Relaxed crystal structures

RuP2 (Pnnm), relaxed in HSEsol:
{"group": "Pnnm", "cell": {"a": 5.069, "b": 5.846, "c": 2.841}, "sites": [["Ru", "2a", 0, 0, 0], ["P", "4g", 0.1627, 0.3731, 0]]}

AgTe5 (Cmcm), relaxed in r2SCAN:
{"group": "Cmcm", "cell": {"a": 6.111, "b": 8.664, "c": 13.582}, "sites": [["Ag", "4c", 0, 0.1229, 0.25], ["Te", "4c", 0, 0.6162, 0.25], ["Te", "8f", 0, 0.1162, 0.5967], ["Te", "8f", 0, 0.363, 0.0994]]}
